Relaxed surfaces of Ta5CN4 (P-6m2)

Miller indices refer to the conventional cell with roughly a = 3.0 Å, c = 14.4 Å. A slab's termination, or an adsorbate's site, needn't be the most stable one. Unless it was free, the lattice is the bulk crystal's, which may come from another functional.

A (10-10) slab (5 C, 20 N and 25 Ta atoms), relaxed in r2SCAN with the first 20 atoms held:
50
Lattice="2.9577 0 0 0 14.3898 0 0 0 25.9995" pbc="T T F"
C 0 0 10.865
N 0 2.913 10.865
N 0 5.761 10.865
N 0 8.628 10.865
N 0 11.477 10.865
Ta 0 1.419 12.573
Ta 0 4.316 12.573
Ta 0 7.195 12.573
Ta 0 10.074 12.573
Ta 0 12.97 12.573
C 1.479 0 13.427
N 1.479 2.913 13.427
N 1.479 5.761 13.427
N 1.479 8.628 13.427
N 1.479 11.477 13.427
Ta 1.479 1.419 15.134
Ta 1.479 4.316 15.134
Ta 1.479 7.195 15.134
Ta 1.479 10.074 15.134
Ta 1.479 12.97 15.134
Ta 0 1.521 7.508
Ta 0 4.37 7.483
Ta 0 7.195 7.497
Ta 0 10.02 7.483
Ta 0 12.869 7.508
C 1.479 0 7.705
N 1.479 2.979 8.34
N 1.479 11.411 8.34
N 1.479 5.773 8.352
N 1.479 8.617 8.352
Ta 1.479 1.463 10.003
Ta 1.479 4.338 10.024
Ta 1.479 7.195 10.024
Ta 1.479 10.051 10.024
Ta 1.479 12.927 10.003
N 0 2.929 15.984
N 0 5.762 15.972
N 0 8.628 15.972
N 0 11.46 15.984
C 0 0 16.06
Ta 0 4.33 17.742
Ta 0 7.195 17.72
Ta 0 10.059 17.742
Ta 0 1.438 17.814
Ta 0 12.951 17.814
N 1.479 2.942 18.341
N 1.479 5.766 18.322
N 1.479 8.624 18.322
N 1.479 11.448 18.341
C 1.479 0 18.362

A (10-11) slab (5 C, 20 N and 25 Ta atoms), relaxed in r2SCAN with the first 20 atoms held:
50
Lattice="2.9577 0 0 1.4788 14.616 0 0 0 27.5931" pbc="T T F"
Ta 1.479 12.321 11.488
N 2.958 7.896 11.568
Ta 2.958 0.5 11.986
N 2.958 10.701 12.067
Ta 2.958 3.351 12.494
C 2.958 13.569 12.578
Ta 2.958 6.186 12.998
N 1.479 1.821 13.088
Ta 2.958 9.02 13.503
N 1.479 4.625 13.587
Ta 2.958 11.872 14.01
N 1.479 7.447 14.09
Ta 1.479 0.051 14.508
N 1.479 10.252 14.589
Ta 1.479 2.902 15.015
C 1.479 13.12 15.1
Ta 1.479 5.737 15.52
N 2.958 1.372 15.61
Ta 1.479 8.571 16.024
N 2.958 4.176 16.109
Ta 2.958 4.14 7.637
Ta 2.958 7.045 8.013
N 1.479 2.782 8.153
Ta 2.958 9.861 8.483
N 1.479 5.506 8.574
Ta 2.958 12.671 9.013
N 1.479 8.311 9.091
Ta 1.479 1.06 9.434
C 1.479 14.121 9.528
N 1.479 11.092 9.573
Ta 1.479 3.841 10.037
Ta 1.479 6.643 10.497
N 2.958 2.279 10.591
Ta 1.479 9.458 10.988
N 2.958 5.091 11.095
Ta 1.479 11.417 16.548
N 2.958 7.001 16.602
Ta 1.479 14.237 17.009
N 2.958 9.8 17.108
Ta 2.958 2.466 17.595
C 2.958 12.64 17.672
N 1.479 0.867 18.118
Ta 2.958 5.286 18.067
N 1.479 3.74 18.415
Ta 2.958 8.107 18.577
N 1.479 6.579 18.912
Ta 2.958 10.928 19.131
N 1.479 9.399 19.427
Ta 2.958 13.718 19.49
C 1.479 12.401 19.976

A (20-21) slab (9 C, 36 N and 45 Ta atoms), relaxed in r2SCAN with the first 36 atoms held:
90
Lattice="2.9577 0 0 1.4788 28.8933 0 0 0 26.8488" pbc="T T F"
N 2.958 8.292 11.234
Ta 1.479 18.405 11.277
N 2.958 11.129 11.487
Ta 1.479 21.273 11.532
C 2.958 14.03 11.745
Ta 1.479 24.14 11.787
N 2.958 16.932 12.003
Ta 1.479 27.025 12.044
Ta 2.958 0.96 12.296
N 2.958 19.769 12.256
N 2.958 22.625 12.51
Ta 2.958 3.845 12.553
Ta 2.958 6.712 12.808
N 2.958 25.462 12.762
C 2.958 28.363 13.021
Ta 2.958 9.58 13.063
N 1.479 2.372 13.279
Ta 2.958 12.465 13.32
N 1.479 5.209 13.531
Ta 2.958 15.293 13.572
N 1.479 8.065 13.785
Ta 2.958 18.178 13.828
N 1.479 10.902 14.038
Ta 2.958 21.046 14.084
C 1.479 13.803 14.296
Ta 2.958 23.913 14.339
N 1.479 16.705 14.554
Ta 2.958 26.798 14.596
Ta 1.479 0.732 14.847
N 1.479 19.542 14.807
Ta 1.479 3.618 15.104
N 1.479 22.398 15.061
N 1.479 25.235 15.314
Ta 1.479 6.485 15.359
Ta 1.479 9.353 15.614
C 1.479 28.136 15.572
Ta 2.958 4.196 7.644
Ta 2.958 7.119 7.767
Ta 2.958 9.96 7.985
N 1.479 2.89 8.281
Ta 2.958 12.799 8.257
N 1.479 5.638 8.458
Ta 2.958 15.829 8.529
C 1.479 14.295 8.595
N 1.479 8.475 8.728
Ta 2.958 18.682 8.752
N 1.479 11.274 8.961
Ta 2.958 21.504 9.012
Ta 2.958 24.32 9.248
N 1.479 17.212 9.478
Ta 2.958 27.161 9.548
Ta 1.479 1.291 9.705
N 1.479 19.999 9.743
C 1.479 28.648 9.946
N 1.479 22.846 10.003
Ta 1.479 4.113 10.062
N 1.479 25.645 10.237
Ta 1.479 6.941 10.276
Ta 1.479 9.781 10.519
N 2.958 2.604 10.753
Ta 1.479 12.648 10.752
N 2.958 5.451 11.008
Ta 1.479 15.557 11.013
N 2.958 2.156 15.825
Ta 1.479 12.234 15.887
N 2.958 4.983 16.069
Ta 1.479 15.083 16.099
N 2.958 7.844 16.324
Ta 1.479 17.97 16.436
N 2.958 10.673 16.586
Ta 1.479 20.819 16.662
C 2.958 13.552 16.902
Ta 1.479 23.67 16.934
N 2.958 16.421 17.1
N 2.958 19.305 17.142
Ta 1.479 26.538 17.228
N 2.958 22.171 17.395
Ta 2.958 0.525 17.487
Ta 2.958 3.405 17.706
N 2.958 24.993 17.656
Ta 2.958 6.261 17.937
C 2.958 27.935 17.876
N 1.479 1.972 18.174
Ta 2.958 9.114 18.203
N 1.479 4.786 18.412
Ta 2.958 11.977 18.504
Ta 2.958 14.789 18.618
N 1.479 7.638 18.665
N 1.479 10.482 18.93
C 1.479 13.518 19.214

A (10-12) slab (5 C, 20 N and 25 Ta atoms), relaxed in r2SCAN with the first 20 atoms held:
50
Lattice="2.9577 0 0 0 15.2744 0 0 0 26.8029" pbc="T T F"
N 0 4.282 11.152
Ta 0 14.893 11.305
C 1.479 13.27 11.633
Ta 1.479 8.631 11.794
N 0 6.983 12.114
Ta 0 2.348 12.276
N 1.479 0.74 12.61
Ta 1.479 11.36 12.766
N 0 9.667 13.069
Ta 0 5.06 13.242
N 1.479 3.423 13.565
Ta 1.479 14.034 13.718
C 0 12.411 14.046
Ta 0 7.772 14.207
N 1.479 6.124 14.527
Ta 1.479 1.489 14.689
N 0 15.155 15.023
Ta 0 10.501 15.179
N 1.479 8.808 15.482
Ta 1.479 4.201 15.655
Ta 0 3.884 7.611
N 1.479 2.473 7.885
Ta 1.479 12.783 8.038
N 0 11.365 8.339
Ta 0 6.715 8.453
N 1.479 5.1 8.754
Ta 1.479 0.5 8.877
C 0 14.178 8.899
Ta 0 9.489 9.338
N 1.479 7.837 9.698
Ta 1.479 3.203 9.92
N 0 1.567 10.208
Ta 0 12.19 10.373
N 1.479 10.487 10.652
Ta 1.479 5.923 10.836
N 0 2.563 15.969
Ta 0 13.202 16.121
C 1.479 11.522 16.493
Ta 1.479 6.93 16.58
N 0 5.275 16.9
Ta 0 0.626 17.146
N 1.479 14.259 17.416
Ta 1.479 9.628 17.694
N 0 7.887 17.876
Ta 0 3.318 18.081
N 1.479 1.773 18.184
Ta 1.479 12.312 18.46
C 0 10.867 18.687
Ta 0 6.044 18.89
N 1.479 4.531 19.092

A (20-23) slab (9 C, 36 N and 45 Ta atoms), relaxed in r2SCAN with the first 36 atoms held:
90
Lattice="2.9577 0 0 1.4788 29.7877 0 0 0 26.9852" pbc="T T F"
Ta 1.479 9.072 11.41
N 2.958 25.432 11.36
N 1.479 16.497 11.625
Ta 2.958 0.05 11.652
N 2.958 7.455 11.862
Ta 2.958 20.854 11.905
C 2.958 28.246 12.111
Ta 1.479 11.871 12.157
Ta 2.958 2.848 12.399
N 1.479 19.249 12.36
N 2.958 10.207 12.597
Ta 2.958 23.636 12.647
N 1.479 1.273 12.862
Ta 1.479 14.613 12.89
Ta 2.958 5.63 13.142
N 1.479 22.019 13.099
C 2.958 13.022 13.348
Ta 2.958 26.434 13.395
N 1.479 4.025 13.597
Ta 1.479 17.412 13.637
N 1.479 24.771 13.834
Ta 2.958 8.411 13.885
N 2.958 15.836 14.1
Ta 2.958 29.177 14.127
N 1.479 6.795 14.337
Ta 1.479 20.193 14.379
Ta 2.958 11.21 14.632
C 1.479 27.585 14.586
N 2.958 18.588 14.835
Ta 1.479 2.187 14.874
N 1.479 9.546 15.072
Ta 1.479 22.975 15.122
N 2.958 0.612 15.337
Ta 2.958 13.952 15.364
Ta 1.479 4.969 15.617
N 2.958 21.358 15.574
Ta 2.958 4.004 7.634
N 1.479 2.617 8.022
Ta 2.958 6.891 8.249
Ta 2.958 27.479 8.561
N 1.479 5.303 8.673
Ta 1.479 18.606 8.845
Ta 2.958 9.665 8.941
N 1.479 26.092 8.978
Ta 1.479 0.738 9.162
N 2.958 17.211 9.243
C 1.479 28.936 9.313
N 1.479 8.066 9.431
Ta 1.479 21.48 9.466
Ta 2.958 12.421 9.715
N 2.958 19.892 9.893
Ta 1.479 3.512 9.991
N 1.479 10.81 10.14
Ta 1.479 24.309 10.128
N 2.958 1.903 10.405
C 1.479 13.816 10.375
Ta 2.958 15.379 10.384
N 2.958 22.688 10.622
Ta 1.479 6.287 10.689
Ta 1.479 27.079 10.938
N 2.958 4.687 11.151
Ta 2.958 18.102 11.214
C 1.479 12.32 15.862
Ta 1.479 25.764 15.885
N 2.958 3.36 16.063
Ta 2.958 16.757 16.168
Ta 1.479 7.76 16.316
N 2.958 24.105 16.305
N 1.479 15.11 16.558
Ta 1.479 28.529 16.582
N 2.958 6.137 16.772
Ta 2.958 19.529 16.881
N 1.479 17.951 17.098
C 2.958 26.886 17.111
Ta 1.479 10.533 17.21
Ta 2.958 1.516 17.393
N 2.958 8.816 17.534
Ta 2.958 22.296 17.627
Ta 1.479 13.268 17.764
N 1.479 20.741 17.836
N 2.958 29.691 17.79
Ta 2.958 4.277 18.105
C 2.958 11.846 18.099
N 1.479 2.747 18.332
Ta 2.958 25.059 18.422
N 1.479 23.512 18.588
Ta 2.958 7.059 18.691
N 1.479 5.57 19.015
Ta 2.958 27.808 19.011
C 1.479 26.454 19.389

A (10-13) slab (5 C, 20 N and 25 Ta atoms), relaxed in r2SCAN with the first 18 atoms held:
50
Lattice="2.9577 0 0 1.4788 16.313 0 0 0 25.8206" pbc="T T F"
N 2.958 6.002 11.138
Ta 1.479 7.68 11.066
Ta 2.958 13.945 11.508
C 1.479 12.291 11.592
N 1.479 2.267 12.047
Ta 2.958 3.934 11.969
Ta 1.479 10.235 12.43
N 2.958 8.515 12.48
Ta 1.479 0.187 12.872
N 1.479 14.861 12.965
Ta 2.958 6.473 13.325
N 1.479 4.796 13.397
Ta 1.479 12.739 13.767
C 2.958 11.085 13.852
Ta 1.479 2.727 14.228
N 2.958 1.06 14.306
N 1.479 7.308 14.739
Ta 2.958 9.028 14.689
Ta 2.958 6.088 7.567
N 1.479 4.653 7.662
Ta 1.479 12.33 7.971
N 2.958 10.871 8.06
Ta 1.479 2.52 8.434
N 2.958 1.06 8.504
N 1.479 7.186 8.843
Ta 2.958 8.853 8.772
C 2.958 13.602 9.012
Ta 1.479 15.184 9.223
N 2.958 3.444 9.822
Ta 1.479 5.115 9.764
N 1.479 9.671 10.206
Ta 2.958 11.401 10.188
Ta 2.958 1.394 10.633
N 2.958 16.044 10.687
Ta 1.479 15.317 15.115
N 2.958 13.669 15.251
Ta 1.479 5.285 15.547
N 2.958 3.592 15.624
Ta 2.958 11.565 16.024
C 1.479 9.847 16.141
Ta 2.958 1.504 16.538
N 2.958 16.132 16.521
N 2.958 6.042 16.967
Ta 1.479 7.796 17.052
Ta 2.958 14.116 17.31
N 1.479 12.459 17.432
N 1.479 2.524 17.678
Ta 2.958 4.085 17.714
C 2.958 8.88 18.215
Ta 1.479 10.343 18.197

A (20-25) slab (9 C, 36 N and 45 Ta atoms), relaxed in r2SCAN with the first 40 atoms held:
90
Lattice="2.9577 0 0 1.4788 31.5005 0 0 0 25.6262" pbc="T T F"
Ta 2.958 1.86 10.96
Ta 1.479 8.162 10.961
Ta 2.958 14.443 10.953
Ta 1.479 20.762 10.961
Ta 2.958 27.08 10.969
N 1.479 25.368 11.141
N 1.479 0.232 11.17
N 2.958 6.495 11.153
C 1.479 12.8 11.156
N 2.958 19.105 11.158
Ta 2.958 4.491 12.131
Ta 1.479 10.809 12.139
Ta 2.958 17.09 12.13
Ta 1.479 23.392 12.131
Ta 2.958 29.673 12.123
N 1.479 2.834 12.328
N 2.958 9.097 12.312
N 1.479 15.461 12.34
N 2.958 21.724 12.324
C 1.479 28.029 12.326
Ta 1.479 0.819 13.3
Ta 2.958 7.121 13.301
Ta 1.479 13.402 13.293
Ta 2.958 19.72 13.301
Ta 1.479 26.038 13.309
N 1.479 5.453 13.494
C 2.958 11.758 13.496
N 1.479 18.063 13.498
N 2.958 24.326 13.482
N 1.479 30.691 13.51
Ta 1.479 3.449 14.471
Ta 2.958 9.767 14.479
Ta 1.479 16.048 14.47
Ta 2.958 22.351 14.471
Ta 1.479 28.632 14.463
N 2.958 1.792 14.668
N 1.479 8.055 14.652
N 2.958 14.42 14.68
N 1.479 20.683 14.664
C 2.958 26.988 14.666
Ta 1.479 12.568 7.535
Ta 2.958 6.327 7.583
Ta 2.958 18.978 7.596
N 2.958 11.121 7.734
N 1.479 4.905 7.777
N 1.479 17.549 7.76
C 2.958 13.907 8.483
Ta 2.958 9.167 8.59
Ta 1.479 15.498 8.599
Ta 1.479 2.835 8.692
Ta 2.958 21.75 8.653
Ta 1.479 27.84 8.689
N 1.479 7.512 8.779
N 1.479 20.106 8.824
N 2.958 1.374 8.872
N 2.958 26.4 8.886
C 2.958 29.172 9.647
Ta 2.958 24.45 9.747
Ta 1.479 5.512 9.844
Ta 2.958 11.81 9.818
Ta 1.479 18.12 9.846
Ta 1.479 30.758 9.755
N 2.958 3.849 10.016
N 1.479 10.086 9.961
N 2.958 16.468 10.006
N 1.479 22.766 9.99
Ta 1.479 6.099 15.603
Ta 2.958 12.388 15.625
Ta 1.479 18.657 15.697
Ta 2.958 24.978 15.744
Ta 1.479 31.265 15.685
N 2.958 4.424 15.797
N 2.958 16.97 15.803
N 1.479 23.214 15.816
N 2.958 29.606 15.829
C 1.479 10.685 15.868
Ta 2.958 15.016 16.733
Ta 1.479 21.305 16.709
Ta 2.958 27.591 16.715
N 1.479 0.828 16.808
Ta 2.958 2.38 16.823
N 2.958 19.747 16.771
C 1.479 26.133 16.817
Ta 1.479 8.705 16.922
N 2.958 6.954 16.967
N 1.479 13.377 16.967
Ta 2.958 5.038 17.84
N 1.479 3.511 17.923
Ta 1.479 11.326 17.884
C 2.958 9.869 18.007

A (21-30) slab (11 C, 44 N and 55 Ta atoms), relaxed in r2SCAN with the first 40 atoms held:
110
Lattice="7.8253 0 0 0 14.3898 0 0 0 24.904" pbc="T T F"
C 1.118 0 10.677
N 1.118 2.913 10.677
N 1.118 5.761 10.677
N 1.118 8.628 10.677
N 1.118 11.477 10.677
Ta 4.472 1.419 11.322
Ta 4.472 4.316 11.322
Ta 4.472 7.195 11.322
Ta 4.472 10.074 11.322
Ta 4.472 12.97 11.322
C 6.148 0 11.645
N 6.148 2.913 11.645
N 6.148 5.761 11.645
N 6.148 8.628 11.645
N 6.148 11.477 11.645
Ta 1.677 1.419 12.291
Ta 1.677 4.316 12.291
Ta 1.677 7.195 12.291
Ta 1.677 10.074 12.291
Ta 1.677 12.97 12.291
C 3.354 0 12.613
N 3.354 2.913 12.613
N 3.354 5.761 12.613
N 3.354 8.628 12.613
N 3.354 11.477 12.613
Ta 6.707 1.419 13.259
Ta 6.707 4.316 13.259
Ta 6.707 7.195 13.259
Ta 6.707 10.074 13.259
Ta 6.707 12.97 13.259
C 0.559 0 13.581
N 0.559 2.913 13.581
N 0.559 5.761 13.581
N 0.559 8.628 13.581
N 0.559 11.477 13.581
Ta 3.913 1.419 14.227
Ta 3.913 4.316 14.227
Ta 3.913 7.195 14.227
Ta 3.913 10.074 14.227
Ta 3.913 12.97 14.227
Ta 0.093 1.471 7.547
Ta 0.093 12.919 7.547
Ta 7.811 4.347 7.614
Ta 0.001 7.195 7.634
Ta 7.811 10.043 7.614
C 1.497 0 7.822
N 1.46 2.94 7.918
N 1.459 5.769 7.905
N 1.459 8.621 7.905
N 1.46 11.449 7.918
C 6.62 0 8.498
Ta 5.085 1.477 8.487
Ta 5.091 4.355 8.459
Ta 5.082 7.195 8.457
Ta 5.091 10.035 8.459
Ta 5.085 12.913 8.487
N 6.68 2.943 8.787
N 6.692 5.771 8.84
N 6.692 8.619 8.84
N 6.68 11.447 8.787
Ta 2.206 1.432 9.337
Ta 2.215 7.195 9.346
Ta 2.206 12.957 9.337
Ta 2.198 4.333 9.35
Ta 2.198 10.057 9.35
C 3.916 0 9.554
N 3.908 2.93 9.65
N 3.904 5.764 9.684
N 3.904 8.626 9.684
N 3.908 11.459 9.65
Ta 7.261 1.449 10.352
Ta 7.262 4.326 10.399
Ta 7.263 7.195 10.401
Ta 7.262 10.064 10.399
Ta 7.261 12.941 10.352
N 5.591 2.921 14.53
N 5.592 5.763 14.517
N 5.592 8.627 14.517
N 5.591 11.469 14.53
C 5.609 0 14.598
Ta 1.064 4.326 15.202
Ta 1.074 7.195 15.204
Ta 1.064 10.064 15.202
Ta 1.082 1.426 15.258
Ta 1.082 12.963 15.258
N 2.771 5.766 15.531
N 2.771 8.624 15.531
C 2.791 0 15.643
N 2.774 2.933 15.572
N 2.774 11.457 15.572
Ta 6.211 4.338 16.137
Ta 6.211 7.195 16.137
Ta 6.211 10.052 16.137
Ta 6.209 1.443 16.222
Ta 6.209 12.947 16.222
C 7.774 0 16.329
N 7.762 2.942 16.275
N 7.764 5.775 16.275
N 7.764 8.615 16.275
N 7.762 11.448 16.275
Ta 3.549 4.374 17.037
Ta 3.528 7.195 17.038
Ta 3.549 10.016 17.037
Ta 3.583 1.473 17.08
Ta 3.583 12.917 17.08
N 4.971 2.954 17.247
N 4.996 5.778 17.217
N 4.996 8.612 17.217
N 4.971 11.436 17.247
C 4.961 0 17.367
